Relaxed structures: amorphous Ti72Zr28 oxide

A learned potential made each cell by melting and quenching, and DFT then relaxed it at 0 K.

A cell of the glass, with its volume free (O66Ti24Zr9), relaxed in r2SCAN+rVV10:
99
Lattice="10.415 0 0 0 10.415 0 0 0 10.415" pbc="T T T"
O 7.29 2.073 0.132
O 8.294 4.669 0.255
Ti 5.466 1.641 0.368
O 2.757 9.769 0.408
O 3.111 4.727 0.575
Ti 9.243 8.576 0.647
O 4.645 8.109 0.652
O 9.619 2.395 0.802
O 3.698 1.888 0.977
O 2.186 7.462 1.076
O 5.746 0.107 1.234
Ti 7.683 6.206 1.151
Ti 4.921 4.802 1.351
O 0.456 4.746 1.536
O 9.295 6.98 1.51
O 7.416 8.645 1.577
O 10.194 9.699 1.59
Ti 2.142 5.761 1.748
O 1.43 1.464 1.795
O 5.84 3.211 1.767
Zr 7.9 2.953 2.001
Ti 3.495 8.829 2.024
O 6.161 6.095 2.197
Ti 10.128 0.942 2.401
O 8.077 0.931 2.458
O 3.828 5.886 2.554
Ti 3.088 1.757 2.829
Ti 6.888 9.855 2.794
O 8.36 4.888 2.853
O 2.912 10.246 3.08
O 5.176 8.924 3.203
O 9.858 2.831 3.271
O 3.788 3.432 3.424
Ti 10.207 4.633 3.465
O 1.473 5.64 3.579
O 3.094 7.943 3.647
O 4.763 1.116 3.816
O 10.317 0.423 4.095
Zr 4.977 6.728 4.077
O 10.258 7.878 4.106
O 7.211 3.005 4.151
O 7.747 9.342 4.293
O 2.083 2.042 4.439
Ti 5.368 2.744 4.522
O 5.587 4.812 4.598
Ti 7.478 4.901 4.732
O 7.075 6.8 4.743
Ti 3.881 9.72 4.719
Zr 1.573 7.346 4.923
Ti 8.662 7.904 4.919
O 9.333 5.542 5.043
Ti 0.379 1.82 5.147
O 0.697 3.935 5.121
Zr 2.723 4.158 5.197
O 3.332 6.073 5.373
O 4.881 8.283 5.603
O 2.234 9.126 5.65
O 6.128 1.564 5.969
O 4.208 3.092 6.034
O 9.404 2.666 6.083
O 3.849 0.307 6.356
O 7.677 4.324 6.512
O 9.121 8.314 6.626
O 0.884 0.889 6.673
Ti 7.632 2.285 6.688
O 0.817 6.51 6.704
Zr 10.027 4.531 6.898
O 1.867 4.087 7.257
Ti 5.435 7.744 7.282
Ti 2.182 10.267 7.251
O 8.252 0.902 7.617
Zr 4.693 1.815 7.624
O 5.829 6.07 7.626
O 8.708 6.023 7.943
O 6.848 8.694 7.895
O 6.475 2.927 8.119
Ti 8.5 7.809 8.251
Ti 1.009 6.977 8.426
O 1.893 8.731 8.407
O 2.917 0.968 8.596
O 9.238 3.359 8.646
Zr 7.091 4.794 8.666
O 4.53 8.543 8.662
O 4.014 3.352 8.821
Ti 2.548 4.312 8.986
O 2.724 6.431 8.981
O 0.502 5.304 9.129
O 5.512 0.616 9.213
Zr 8.889 1.276 9.434
O 10.032 7.94 9.368
O 0.407 0.599 9.644
Ti 3.128 8.16 9.823
O 1.441 3.038 9.874
O 7.407 7.225 9.945
O 8.213 9.762 9.872
Zr 6.184 9.139 10.03
O 5.758 5.081 10.226
Ti 1.969 1.125 10.303
Ti 10.22 3.97 10.318

A cell of the glass, with its volume free (O66Ti24Zr9), relaxed in r2SCAN+rVV10:
99
Lattice="10.4218 0 0 0 10.4218 0 0 0 10.4218" pbc="T T T"
O 7.231 3.57 0.42
O 0.19 7.926 0.369
O 10.092 2.923 0.728
Ti 6.17 7.651 0.923
O 7.846 8.674 0.902
O 4.114 1.8 1.147
O 1.005 5.352 1.244
O 2.74 9.522 1.195
O 5.008 4.547 1.266
Zr 3.19 5.524 1.299
Ti 9.724 6.158 1.348
O 7.935 1.042 1.45
Ti 8.353 2.745 1.644
O 4.324 7.231 1.641
Ti 1.123 8.69 1.807
O 5.574 9.281 1.812
O 6.838 6.31 1.92
O 0.195 10.124 2.088
O 9.145 4.743 2.307
Ti 0.75 3.714 2.351
O 1.492 1.936 2.512
Ti 7.266 10.061 2.506
O 2.715 4.068 2.726
Ti 3.975 8.771 2.718
Ti 3.344 2.033 2.827
Ti 6.141 4.767 2.772
O 10.213 7.326 2.791
O 2.216 7.9 3.113
O 9.687 2.565 3.244
O 7.239 3.26 3.181
O 6.21 0.723 3.393
O 3.521 0.244 3.48
Ti 0.036 0.848 3.485
O 4.748 2.94 3.681
O 7.323 8.477 3.742
O 8.776 0.069 3.83
O 4.845 5.434 3.805
O 0.622 4.699 3.91
O 4.78 8.113 4.293
O 7.377 5.526 4.368
Zr 9.011 4.143 4.511
Zr 0.84 6.734 4.476
Ti 6.502 7.077 4.707
Ti 3.607 4.23 4.84
O 0.974 0.34 4.911
O 2.667 2.425 4.881
Zr 6.158 1.945 4.952
O 2.75 6.178 5.023
Ti 8.109 9.443 5.316
Ti 3.109 0.51 5.366
O 9.759 5.721 5.633
O 7.872 2.811 5.654
O 0.074 8.107 5.841
O 2.671 9.084 5.76
O 6.698 10.308 5.817
O 10.268 2.953 5.912
O 5.197 3.76 5.928
Ti 3.763 7.581 5.924
O 4.676 1.031 6.111
O 7.704 7.737 6.086
O 5.424 6.436 6.207
O 9.172 0.022 6.469
O 2.607 4.181 6.542
Ti 1.444 2.619 6.695
Zr 0.754 9.844 6.875
O 2.313 0.927 6.991
Ti 8.818 1.859 7.076
Ti 5.864 4.894 7.212
Zr 9.212 6.819 7.18
O 4.832 8.689 7.274
O 3.108 6.887 7.521
O 7.191 1.451 7.675
O 7.722 5.51 7.69
O 0.173 1.298 7.755
Zr 5.673 0.127 7.887
O 0.594 6.165 8.193
O 4.496 4.869 8.423
Zr 2.404 5.025 8.429
O 9.762 8.462 8.404
O 1.274 3.337 8.462
O 1.902 9.051 8.47
O 9.123 3.091 8.614
O 6.48 3.651 8.553
Ti 4.158 7.915 8.824
O 7.191 9.536 8.826
O 4.606 1.566 9.092
Ti 1.081 7.659 9.191
Ti 8.069 4.369 9.278
Ti 0.232 1.98 9.58
O 4.432 9.577 9.559
O 5.599 7.138 9.669
Ti 8.663 9.364 9.754
O 9.53 0.492 9.854
O 2.643 6.786 9.949
O 1.825 1.183 10.005
Zr 5.01 3.371 9.964
O 3.048 4.141 10.229
O 8.872 5.832 10.152
Ti 3.415 0.523 10.389

A cell of the glass, with its volume free (O66Ti24Zr9), relaxed in r2SCAN+rVV10:
99
Lattice="10.5 0 0 0 10.5 0 0 0 10.5" pbc="T T T"
Ti 7.605 10.026 0.025
O 3.392 7.59 0.269
O 2.777 4.726 0.365
O 10.225 7.615 0.384
O 7.471 1.31 0.497
O 7.623 3.76 0.641
O 7.305 6.592 0.724
O 5.88 9.308 0.801
Zr 1.657 0.417 1.122
Ti 6.33 5.075 1.222
O 2.646 2.054 1.449
O 8.171 9.065 1.579
O 10.158 1.801 1.664
Ti 8.421 2.373 1.772
O 4.872 4.057 1.792
O 1.72 6.783 1.862
O 2.912 9.464 2.047
Ti 3.078 3.663 2.071
O 5.261 6.817 2.099
Ti 3.467 7.325 2.217
Ti 6.709 8.017 2.23
O 0.462 9.623 2.226
Zr 9.76 7.98 2.443
O 10.038 5.947 2.743
O 1.295 4.015 2.825
O 7.483 1.378 2.988
O 6.79 4.723 3.077
O 3.345 5.571 3.193
O 7.91 7.131 3.298
Ti 0.362 2.576 3.353
O 9.144 3.334 3.366
O 1.324 0.949 3.595
O 6.082 9.16 3.582
Ti 1.743 9.404 3.671
O 3.735 3.133 3.776
Ti 4.993 4.456 3.849
Zr 8.552 5.258 3.917
Zr 1.378 5.884 3.878
O 0.741 7.86 3.986
O 3.365 8.07 3.957
Ti 7.4 0.162 4.246
O 8.786 9.327 4.17
Ti 4.574 9.313 4.743
O 3.088 10.419 4.809
O 5.677 0.527 5.138
O 0.871 2.745 5.195
O 5.903 3.378 5.19
O 10.332 5.391 5.154
O 5.084 5.699 5.231
O 0.645 9.917 5.498
O 8.465 0.807 5.607
Ti 1.693 1.006 5.605
O 2.368 5.024 5.863
O 7.944 5.428 5.938
Ti 9.117 9.615 5.976
Ti 5.063 1.944 6.132
O 2.294 7.58 6.334
O 4.808 8.533 6.301
O 3.145 2.153 6.388
O 9.931 7.778 6.458
O 7.41 9.182 6.617
Ti 9.53 6.052 6.685
Ti 1.594 3.684 6.754
Ti 6.289 4.527 6.755
Zr 3.944 6.432 6.762
Ti 1.254 8.768 7.079
O 0.779 1.694 7.313
O 6.424 2.574 7.302
O 4.591 4.411 7.449
O 2.301 10.214 7.424
O 4.759 0.587 7.529
O 10.479 4.518 7.536
O 5.977 6.406 7.451
Ti 5.979 9.658 7.628
O 9.98 9.866 7.791
Zr 2.972 1.357 8.515
O 2.358 3.374 8.464
O 7.415 4.454 8.558
O 2.968 6.002 8.641
O 9.003 6.345 8.581
Ti 10.212 1.042 8.679
O 0.982 7.886 8.77
O 6.852 0.351 8.886
O 5.229 8.455 8.866
O 9.078 2.477 9.028
Ti 9.426 4.391 9.069
Zr 6.94 6.569 9.148
Zr 6.731 2.474 9.347
Ti 3.812 4.428 9.325
Ti 9.718 8.44 9.339
O 7.824 8.471 9.312
O 4.675 2.607 9.482
O 1.17 1.128 9.747
O 5.436 5.275 10.024
O 3.311 0.014 10.117
O 9.509 10.173 10.136
O 0.101 4.912 10.244
Zr 1.56 6.405 10.306
Ti 4.349 9.058 10.353
